Relaxed structures: CaCd on amorphous HfO2

The learned potential PET-MAD made the oxide and the electrode by melting and quenching. DFT then relaxed the atoms toward forces of 0.1 eV/Å.

A periodic stack of oxide and electrode (Ca19Cd18Hf42O84), relaxed in r2SCAN:
163
Lattice="10.5 0 0 0 10.5 0 0 0 24.8422" pbc="T T T"
O 6.943 0.725 0.056
Hf 8.269 5.275 0.103
O 9.78 0.113 0.216
O 3.92 3.429 0.223
O 1.488 5.64 0.38
Hf 3.035 1.6 0.463
Hf 6.38 2.674 0.736
O 8.302 3.304 0.864
Hf 5.487 10.055 0.866
O 4.253 8.408 0.98
Hf 5.686 6.717 1.118
O 1.518 8.21 1.168
O 6.951 8.65 1.248
O 3.82 5.967 1.307
O 9.751 5.305 1.4
O 9.57 8.082 1.432
O 4.849 1.426 1.558
O 2.31 0.159 1.712
Hf 10.416 3.397 1.736
Hf 0.214 9.818 1.848
O 2.001 2.753 1.871
O 7.398 6.053 2.019
O 5.547 4.042 2.236
Hf 0.546 6.63 2.217
Hf 3.477 4.231 2.267
O 10.482 1.452 2.666
O 7.064 2.029 2.86
Hf 8.079 8.034 2.898
O 5.428 9.939 2.912
O 8.88 9.952 2.952
O 0.968 4.671 3.129
Hf 3.626 8.729 3.107
O 5.308 7.365 3.204
O 2.223 7.161 3.371
Hf 7.106 4.253 3.492
Hf 2.004 1.279 3.565
O 9.115 3.515 3.586
O 3.699 2.536 3.723
O 1.078 9.729 3.745
Hf 5.366 1.247 3.906
O 9.718 7.085 3.865
Hf 8.764 1.312 3.966
O 3.665 5.002 4.053
O 3.492 0.027 4.228
O 7.235 5.871 4.623
O 7.558 8.383 4.798
O 5.952 3.433 4.923
Hf 0.175 3.982 5.047
O 7.096 0.813 5.134
O 1.287 2.265 5.126
O 3.759 8.227 5.148
Hf 2.72 6.417 5.207
Hf 5.735 7.342 5.333
O 9.547 0.138 5.547
Hf 3.947 3.628 5.631
Hf 0.47 9.093 5.576
O 4.582 1.496 5.924
Hf 8.684 6.711 5.856
O 2.014 4.626 6.038
O 1.091 7.242 6.034
O 4.527 5.863 6.183
O 5.721 9.25 6.237
O 9.752 5.13 6.391
Hf 7.755 9.79 6.423
Hf 3.88 10.13 6.446
O 1.796 10.15 6.539
O 9.315 8.427 6.714
Ca 6.598 2.369 6.942
O 7.004 6.891 6.952
Ca 0.365 1.413 7.208
Ca 1.044 5.78 7.867
Ca 5.396 5.982 8.335
Cd 4.048 2.95 8.638
Cd 3.03 8.188 8.906
Cd 8.166 0.75 9.05
Cd 5.486 10.334 9.056
Cd 1.459 3.187 9.836
Ca 8.946 3.971 9.753
Cd 0.309 8.517 10.28
Ca 3.02 0.431 10.746
Cd 10.324 0.98 10.81
Cd 6.397 2.437 10.874
Cd 4.902 8.136 11.045
Cd 3.755 3.458 11.517
Ca 2.104 6.235 11.499
Ca 7.469 9.866 11.936
Ca 6.202 5.477 12.163
Cd 9.366 6.476 12.22
Cd 1.707 2.094 13.174
Ca 8.932 3.065 13.203
Ca 0.383 9.469 13.387
Cd 4.806 8.83 13.86
Ca 5.182 1.838 14.038
Cd 3.524 4.792 14.143
Cd 7.897 7.824 14.591
Cd 8.565 0.469 15.185
Ca 0.08 6.201 15.639
Cd 0.496 2.756 15.703
Ca 6.266 5.365 15.786
Cd 3.223 7.288 15.854
Ca 2.391 0.172 16.109
Ca 6.088 9.619 16.781
Ca 3.174 4.085 17.178
Ca 8.166 2.85 17.422
O 6.997 4.77 17.896
Ca 9.94 9.426 17.919
O 10.101 6.995 17.969
Hf 8.071 6.594 18.196
O 1.698 0.235 18.339
O 7.62 8.582 18.29
Hf 0.967 2.152 18.614
O 4.962 9.686 18.823
O 1.479 4.172 18.862
O 9.551 2.088 19.047
O 4.378 3.978 19.091
Hf 3.452 0.337 19.481
Hf 0.572 5.975 19.504
O 6.407 6.677 19.51
O 9.068 5.455 19.735
Hf 6.092 4.688 19.841
Hf 6.401 8.775 19.913
O 9.331 10.082 20.003
O 2.461 2.08 20.103
O 2.618 6.088 20.095
O 7.431 3.194 20.385
Hf 8.461 1.27 20.609
Hf 2.898 4.066 20.557
O 2.589 9.458 20.663
O 6.711 0.227 20.812
O 0.597 7.617 20.753
O 0.547 4.707 21.306
O 4.918 7.944 21.28
O 4.692 4.728 21.419
Hf 2.86 7.586 21.384
O 7.769 8.172 21.406
O 4.291 0.712 21.505
Hf 8.884 4.412 21.453
Hf 9.782 8.888 21.587
O 7.119 5.387 21.902
O 9.463 2.491 21.976
O 0.569 10.427 22.19
Hf 2.684 10.494 22.528
Hf 6.374 7.183 22.56
O 8.469 0.227 22.727
Hf 5.995 0.606 22.736
O 2.74 3.769 22.672
O 2.131 6.392 22.899
O 2.829 8.695 23.236
O 9.46 5.097 23.321
O 5.906 2.576 23.372
Hf 4.738 4.299 23.381
Hf 1.044 4.73 23.379
O 9.627 8.272 23.448
Hf 10.226 1.289 23.471
O 6.296 9.199 23.53
O 1.787 1.261 23.81
O 4.752 6.457 23.795
O 4.244 0.364 24.086
O 7.389 7.022 24.328
Hf 8.277 9.207 24.45
O 0.255 3.082 24.552
Hf 2.773 7.201 24.727
O 6.295 4.689 24.776

A periodic stack of oxide and electrode (Ca19Cd18Hf42O84), relaxed in r2SCAN:
163
Lattice="10.5 0 0 0 10.5 0 0 0 24.8281" pbc="T T T"
Hf 0.57 3.763 0.022
O 4.234 9.308 0.041
O 5.112 3.741 0.079
O 9.26 0.001 0.288
O 7.327 5.543 0.334
O 6.899 8.944 0.261
Hf 1.043 0.183 0.433
O 9.015 7.486 0.351
Hf 4.137 5.62 0.536
Hf 7.446 3.517 0.711
O 2.684 7.152 0.669
Hf 0.565 7.125 0.978
Hf 3.603 2.653 1.239
O 5.183 1.136 1.278
O 5.198 7.089 1.52
Hf 7.222 7.295 1.488
O 1.669 3.141 1.746
O 9.629 3.471 1.667
O 2.334 9.869 1.87
Hf 8.983 1.367 2.054
Hf 3.965 8.716 2.069
O 4.076 4.546 2.222
O 0.366 0.644 2.261
O 0.451 5.713 2.437
O 7.129 2.827 2.544
O 10.361 8.226 2.584
O 7.569 0.244 2.884
O 3.85 2.234 3.222
O 7.672 5.74 3.244
O 7.016 8.201 3.235
Hf 5.733 1.284 3.323
Hf 0.539 3.733 3.379
O 2.765 7.896 3.429
O 4.738 9.887 3.523
Hf 1.149 9.563 3.567
O 9.322 2.367 3.907
Hf 9.902 6.733 4.03
Hf 4.075 4.088 4.208
Hf 7.903 3.843 4.424
O 2.225 4.839 4.357
O 9.919 10.227 4.485
O 9.789 4.827 4.641
Hf 7.878 9.6 4.643
O 5.909 3.031 4.676
O 4.674 6.002 4.72
Hf 6.637 6.761 4.808
O 1.092 2.427 4.885
O 0.845 7.719 5.013
O 6.406 0.529 5.116
O 2.325 10.284 5.134
Hf 2.715 6.772 5.159
O 8.572 7.666 5.165
Hf 4.523 9.751 5.627
Hf 9.702 1.375 5.785
O 7.245 5.209 5.849
O 6.252 8.525 5.787
Hf 2.456 1.645 6.074
O 8.251 2.752 6.214
O 3.83 3.213 6.175
O 3.413 8.2 6.301
Hf 5.578 1.938 6.523
O 8.51 10.404 6.48
Ca 1.096 9.069 6.942
O 0.705 0.935 7.054
O 5.439 0.108 7.464
Ca 7.93 4.356 7.832
Cd 0.995 5.681 7.813
Ca 7.214 9.227 7.886
Ca 3.651 4.159 8.317
Ca 0.985 1.482 9.218
Ca 4.586 0.522 9.541
Cd 4.916 7.148 9.535
Cd 2.201 8.604 10.015
Cd 9.868 9.298 9.956
Cd 0.018 4.474 10.214
Cd 8.292 6.672 10.341
Cd 2.741 5.777 11.132
Ca 5.838 4.675 11.413
Cd 7.182 9.19 11.427
Ca 8.632 1.535 11.942
Cd 1.525 10.461 12.213
Cd 5.242 1.605 12.582
Ca 4.295 8.327 12.596
Cd 9.044 4.609 12.694
Ca 0.214 7.486 12.655
Ca 1.758 3.127 12.834
Cd 7.453 7.017 13.396
Cd 3.656 5.32 14.02
Cd 3.542 0.304 14.538
Ca 6.829 10.07 14.684
Ca 6.473 3.813 14.822
Cd 9.545 2.965 15.042
Cd 0.607 5.417 15.078
Ca 0.455 0.198 15.445
Cd 9.207 8.072 15.581
Cd 5.908 6.876 15.947
Ca 2.747 7.553 16.101
Ca 2.227 3.708 17.264
Ca 8.795 5.462 17.569
O 0.688 0.235 17.763
O 1.529 7.836 17.888
Ca 9.217 1.838 18.041
O 3.213 5.571 18.233
O 3.438 2.105 18.416
Ca 6.762 8.857 18.399
Hf 10.423 8.892 18.375
O 8.755 7.507 18.644
O 0.728 2.749 18.907
Hf 5.076 5.647 18.945
O 4.959 10.152 18.909
O 7.307 0.963 19.237
O 5.845 3.744 19.156
Hf 1.882 1.13 19.279
O 8.932 3.864 19.3
Hf 5.17 1.618 19.434
Hf 1.958 6.641 19.42
O 5.233 7.59 19.777
O 1.881 9.619 19.997
O 9.821 10.11 20.019
O 6.952 5.912 20.206
O 0.195 7.588 20.153
Hf 3.904 9.104 20.243
Hf 7.412 3.881 20.621
O 1.504 4.967 20.56
O 3.659 0.885 20.706
Hf 8.649 7.144 20.665
O 7.532 8.855 20.688
Hf 0.079 3.516 20.78
Hf 8.131 0.251 20.931
O 4.157 5.533 20.906
O 1.215 1.749 21.154
O 6.167 2.228 21.187
O 8.836 2.319 21.538
O 9.095 5.191 21.548
Hf 0.593 9.088 21.604
Hf 5.572 6.767 21.789
O 4.515 8.545 22.109
O 1.932 7.198 22.232
O 3.554 3.313 22.359
O 6.559 4.614 22.439
Hf 2.517 5.126 22.354
Hf 2.697 1.439 22.547
O 9.67 7.764 22.463
O 9.742 10.324 22.563
O 0.919 3.874 22.715
O 2.184 9.936 22.68
O 7.338 7.175 22.79
Hf 5.438 3.011 22.929
O 7.345 10.474 22.964
O 4.657 1.052 23.124
O 4.245 6.345 23.416
Hf 8.696 5.744 23.54
Hf 3.006 8.232 23.623
Hf 8.839 1.587 23.655
Hf 8.59 8.978 23.801
O 8.913 3.73 23.98
O 0.282 1.83 24.23
O 6.844 2.083 24.15
O 0.067 5.72 24.442
Hf 5.763 0.096 24.459
O 0.988 8.777 24.547
O 2.548 4.547 24.599
O 2.648 1.428 24.7

A periodic stack of oxide and electrode (Ca19Cd18Hf42O84), relaxed in r2SCAN:
163
Lattice="10.5 0 0 0 10.5 0 0 0 24.6235" pbc="T T T"
Hf 6.391 1.415 0.135
Hf 8.797 9.007 0.223
O 2.407 0.144 0.251
Hf 6.066 6.356 0.605
O 10.38 7.837 0.707
O 2.223 5.269 0.892
O 4.952 10.399 0.88
O 8.065 2.381 1.026
O 2.705 2.681 1.045
O 7.48 10.409 1.118
O 2.364 7.85 1.239
O 7.405 7.838 1.29
O 7.341 4.954 1.485
O 4.832 7.809 1.625
O 9.962 4.739 1.702
O 5.305 2.296 1.755
Hf 3.45 0.94 1.98
Hf 1.149 3.621 1.966
O 4.817 5.239 2.029
O 9.737 9.995 1.963
Hf 6.27 9.328 2.414
Hf 8.753 1.211 2.475
Hf 3.389 6.614 2.597
Hf 0.607 8.572 2.553
O 0.175 2.035 2.708
O 1.897 10.149 2.764
Hf 6.006 3.777 2.941
Hf 8.613 5.335 3.135
O 6.981 0.711 3.345
O 4.542 10.056 3.371
O 2.065 4.661 3.49
O 2.711 1.911 3.623
O 8.012 3.34 3.571
O 9.582 7.071 3.611
O 1.758 7.274 3.704
O 6.743 5.64 3.942
O 4.33 7.328 4.248
O 7.172 8.836 4.208
Hf 1.001 0.629 4.316
O 0.002 9.338 4.44
O 9.293 1.075 4.619
O 4.87 3.43 4.57
O 9.929 4.71 4.672
Hf 2.824 3.394 4.994
Hf 0.884 6.076 5.03
Hf 4.152 9.496 5.24
Hf 7.342 0.406 5.277
Hf 8.908 8.178 5.326
O 0.964 2.395 5.516
Hf 9.406 2.944 5.462
Hf 5.809 6.541 5.512
O 2.428 10.389 5.662
O 5.415 0.51 5.951
O 7.423 2.325 6.004
O 2.299 5.159 6.037
O 7.64 6.848 6.269
O 10.467 7.249 6.336
O 5.142 8.253 6.48
O 8.22 9.636 6.541
Hf 5.55 2.738 6.684
O 5.507 4.921 6.735
O 3.516 2.806 6.836
Ca 2.045 1.211 7.573
Ca 3.32 4.901 8.025
Ca 7.36 5.391 8.086
Ca 6.378 9.288 8.061
Cd 9.807 3.216 8.398
Ca 0.018 7.551 8.54
Cd 7.148 2.253 9.3
Cd 4.628 1.024 9.659
Cd 2.645 9.276 9.72
Cd 4.709 6.914 10.123
Cd 7.722 7.541 10.421
Ca 10.234 0.631 10.496
Cd 1.419 3.51 10.558
Cd 4.447 3.879 10.955
Cd 7.322 10.32 11.098
Ca 8.805 4.415 11.185
Ca 1.859 6.494 11.636
Cd 3.171 1.609 12.171
Cd 6.125 5.728 12.297
Cd 1.712 9.62 12.568
Ca 4.873 8.829 12.716
Ca 6.352 2.034 13.155
Ca 8.622 7.559 13.394
Ca 0.241 2.928 13.732
Cd 8.982 0.172 13.818
Ca 3.665 4.513 14.078
Cd 7.818 4.53 14.43
Cd 0.812 5.844 14.795
Cd 5.854 6.565 15.143
Cd 0.6 8.773 15.066
Ca 2.859 0.66 15.284
Cd 3.36 7.794 15.887
Ca 6.301 9.372 16.638
Ca 8.904 6.318 17.044
Ca 9.302 1.135 17.091
Ca 5.992 3.479 17.135
O 2.311 0.714 17.398
Ca 1.324 3.66 17.6
Hf 1.486 9.148 17.96
O 7.892 10.099 18.133
O 7.663 2.347 18.195
O 3.922 3.185 18.255
O 6.376 7.672 18.331
O 10.319 7.868 18.337
O 7.549 4.96 18.384
O 5.059 9.9 18.647
O 10.473 10.387 18.618
Hf 3.755 1.099 18.718
Hf 4.351 8.001 18.834
O 10.373 2.505 19.061
Hf 6.696 0.851 19.278
O 2.256 7.684 19.325
O 1.824 4.94 19.428
O 4.697 5.842 19.436
Hf 8.658 3.639 19.493
Hf 8.995 9.103 19.509
Hf 6.686 6.252 19.672
Hf 0.477 6.401 19.697
O 2.325 10.143 19.729
Hf 3.565 4.228 19.874
O 8.716 7.102 20.117
Hf 0.757 1.065 20.218
O 2.589 2.174 20.278
O 5.036 1.202 20.518
O 7.867 1.955 20.655
O 7.324 9.79 20.755
O 4.303 8.326 20.883
O 7.341 4.631 20.987
O 9.979 4.944 20.964
O 9.837 10.18 20.99
Hf 2.323 8.724 21.34
O 0.664 7.534 21.383
O 4.446 3.723 21.599
O 6.603 7.021 21.554
O 10.359 2.008 21.939
Hf 3.755 1.428 22.036
O 1.818 0.195 22.101
Hf 8.472 0.732 22.117
Hf 5.947 8.869 22.134
Hf 8.618 6.349 22.163
Hf 0.358 3.961 22.488
Hf 6.203 4.02 22.58
O 4.244 10.038 22.772
O 2.264 2.587 22.979
O 2.086 5.155 23.005
O 8.467 8.125 23.091
O 6.887 0.025 23.211
O 7.455 2.643 23.332
O 2.462 8.018 23.283
O 4.853 2.312 23.598
O 7.445 5.422 23.621
O 10.116 5.733 23.639
O 9.685 0.175 23.819
Hf 0.984 1.105 23.779
O 5.408 7.89 23.83
O 5.006 5.016 23.972
Hf 3.291 3.971 24.133
Hf 1.315 6.665 24.277
O 0.225 2.998 24.529
Hf 8.84 4.043 24.62
Hf 3.782 8.938 24.587
